Relaxed surfaces of La3Mn4Sn4 (Immm)

Miller indices refer to the conventional cell with roughly a = 4.7 Å, b = 7.3 Å, c = 15.4 Å. A slab's termination, or an adsorbate's site, needn't be the most stable one. Unless it was free, the lattice is the bulk crystal's, which may come from another functional.

A (101) slab (12 La, 16 Mn and 16 Sn atoms), relaxed in RPBE with the first 18 atoms held:
44
Lattice="8.9086 0 0 -2.4857 13.6974 0 0 0 24.7168" pbc="T T F"
Mn 2.29 0.474 10.881
Mn 4.311 4.785 10.881
Mn 5.501 7.323 10.881
Mn -1.386 11.634 10.881
Sn 4.743 1.953 11.372
Sn -0.954 8.802 11.372
La 7.54 4.819 11.777
La 1.842 11.668 11.777
La 7.643 0.593 12.358
La 1.946 7.442 12.358
La 2.049 3.217 12.94
La 5.26 10.065 12.94
Sn 4.845 6.083 13.345
Sn -0.852 12.931 13.345
Mn 4.087 0.713 13.836
Mn 5.277 3.251 13.836
Mn 7.299 7.561 13.836
Mn -0.42 10.1 13.836
La 8.777 0.075 8.23
La 3.485 2.695 8.522
La 6.514 9.337 8.537
Sn 0.351 12.406 8.696
Sn 6.043 5.477 8.761
Mn 5.409 0.117 9.327
Mn 6.618 2.643 9.347
Mn -0.472 6.881 9.424
Mn 0.802 9.626 9.398
Sn 1.721 5.191 9.884
Sn 3.522 9.075 9.906
Sn 0.444 2.51 10.075
Sn 4.771 11.78 10.084
Sn 0.236 5.526 14.642
Sn 2.332 9.953 14.632
Sn 7.868 2.845 14.832
Sn 3.581 12.658 14.811
Mn 1.153 1.155 15.292
Mn 6.301 12.108 15.318
Mn 2.97 5.395 15.37
Mn 4.181 7.919 15.39
Sn 3.546 2.56 15.956
Sn 6.752 9.329 16.02
La 6.102 5.337 16.195
La 0.588 12.395 16.179
La 0.811 7.961 16.486

A (101) slab with N added as an adsorbate (12 La, 16 Mn, 1 N and 16 Sn atoms, net moment 0.9 μB), relaxed in RPBE with the first 23 atoms held:
45
Lattice="8.9086 0 0 -2.4857 13.6974 0 0 0 24.7168" pbc="T T F"
La 8.777 0.075 6.98
La 3.485 2.695 7.272
La 6.514 9.337 7.287
Sn 0.351 12.406 7.446
Sn 6.043 5.477 7.511
Mn 5.409 0.117 8.077
Mn 6.618 2.643 8.097
Mn 0.802 9.626 8.148
Mn -0.472 6.881 8.174
Sn 1.721 5.191 8.634
Sn 3.522 9.075 8.656
Sn 0.444 2.51 8.825
Sn 4.771 11.78 8.834
Mn 2.29 0.474 9.631
Mn 4.311 4.785 9.631
Mn 5.501 7.323 9.631
Mn -1.386 11.634 9.631
Sn 4.743 1.953 10.122
Sn -0.954 8.802 10.122
La 7.54 4.819 10.527
La 1.842 11.668 10.527
La 7.643 0.593 11.108
La 1.946 7.442 11.108
La 2.001 3.269 11.634
La 5.248 10.057 11.664
Sn 4.863 6.092 12.021
Sn -0.848 12.92 12.03
Mn 4.044 0.709 12.561
Mn 5.196 3.317 12.606
Mn -0.413 10.119 12.632
Mn 7.249 7.567 12.674
Sn 2.306 9.895 13.448
Sn 0.218 5.614 13.483
Sn 3.549 12.637 13.545
Sn 7.801 2.93 13.573
Mn 2.984 5.275 13.937
Mn 1.06 1.158 13.967
Mn 4.327 7.999 13.99
Mn 6.288 12.104 14.015
Sn 3.472 2.502 14.663
Sn 6.822 9.374 14.778
La 0.534 12.384 14.912
La 5.816 5.528 15.144
N 3.668 6.607 15.338
La 1.654 7.569 15.63

A (101) slab with O added as an adsorbate (12 La, 16 Mn, 1 O and 16 Sn atoms, net moment 0.5 μB), relaxed in RPBE with the first 23 atoms held:
45
Lattice="8.9086 0 0 -2.4857 13.6974 0 0 0 24.7168" pbc="T T F"
La 8.777 0.075 6.98
La 3.485 2.695 7.272
La 6.514 9.337 7.287
Sn 0.351 12.406 7.446
Sn 6.043 5.477 7.511
Mn 5.409 0.117 8.077
Mn 6.618 2.643 8.097
Mn 0.802 9.626 8.148
Mn -0.472 6.881 8.174
Sn 1.721 5.191 8.634
Sn 3.522 9.075 8.656
Sn 0.444 2.51 8.825
Sn 4.771 11.78 8.834
Mn 2.29 0.474 9.631
Mn 4.311 4.785 9.631
Mn 5.501 7.323 9.631
Mn -1.386 11.634 9.631
Sn 4.743 1.953 10.122
Sn -0.954 8.802 10.122
La 7.54 4.819 10.527
La 1.842 11.668 10.527
La 7.643 0.593 11.108
La 1.946 7.442 11.108
La 2.04 3.283 11.631
La 5.256 10.028 11.68
Sn 4.848 6.11 12.049
Sn -0.841 12.907 12.035
Mn 4.048 0.725 12.579
Mn 5.215 3.305 12.587
Mn 7.288 7.565 12.657
Mn -0.412 10.101 12.657
Sn 0.24 5.561 13.407
Sn 2.328 9.934 13.388
Sn 7.829 2.878 13.576
Sn 3.574 12.659 13.553
Mn 1.114 1.147 13.968
Mn 6.312 12.082 14.032
Mn 2.999 5.314 14.058
Mn 4.286 7.981 14.111
Sn 3.501 2.531 14.683
Sn 6.835 9.324 14.82
La 6.094 5.395 14.935
La 0.568 12.4 14.912
O 3.245 6.826 15.437
La 1.239 7.77 15.448

A (101) slab (12 La, 16 Mn and 16 Sn atoms, net moment 0.2 μB), relaxed in RPBE with the first 23 atoms held:
44
Lattice="8.9086 0 0 -2.4857 13.6974 0 0 0 24.7168" pbc="T T F"
La 8.777 0.075 6.98
La 3.485 2.695 7.272
La 6.514 9.337 7.287
Sn 0.351 12.406 7.446
Sn 6.043 5.477 7.511
Mn 5.409 0.117 8.077
Mn 6.618 2.643 8.097
Mn 0.802 9.626 8.148
Mn -0.472 6.881 8.174
Sn 1.721 5.191 8.634
Sn 3.522 9.075 8.656
Sn 0.444 2.51 8.825
Sn 4.771 11.78 8.834
Mn 2.29 0.474 9.631
Mn 4.311 4.785 9.631
Mn 5.501 7.323 9.631
Mn -1.386 11.634 9.631
Sn 4.743 1.953 10.122
Sn -0.954 8.802 10.122
La 7.54 4.819 10.527
La 1.842 11.668 10.527
La 7.643 0.593 11.108
La 1.946 7.442 11.108
La 2.054 3.302 11.625
La 5.252 10.026 11.675
Sn -0.843 12.888 12.034
Sn 4.855 6.115 12.054
Mn 4.006 0.752 12.596
Mn 5.263 3.287 12.551
Mn 7.334 7.555 12.65
Mn -0.399 10.077 12.656
Sn 0.236 5.514 13.411
Sn 2.35 9.96 13.396
Sn 3.543 12.685 13.544
Sn 7.86 2.841 13.565
Mn 1.181 1.162 13.948
Mn 6.278 12.142 14.016
Mn 2.974 5.419 14.073
Mn 4.198 7.925 14.128
Sn 3.521 2.616 14.677
Sn 6.735 9.365 14.793
La 6.079 5.317 14.925
La 0.557 12.397 14.909
La 0.799 7.969 15.234
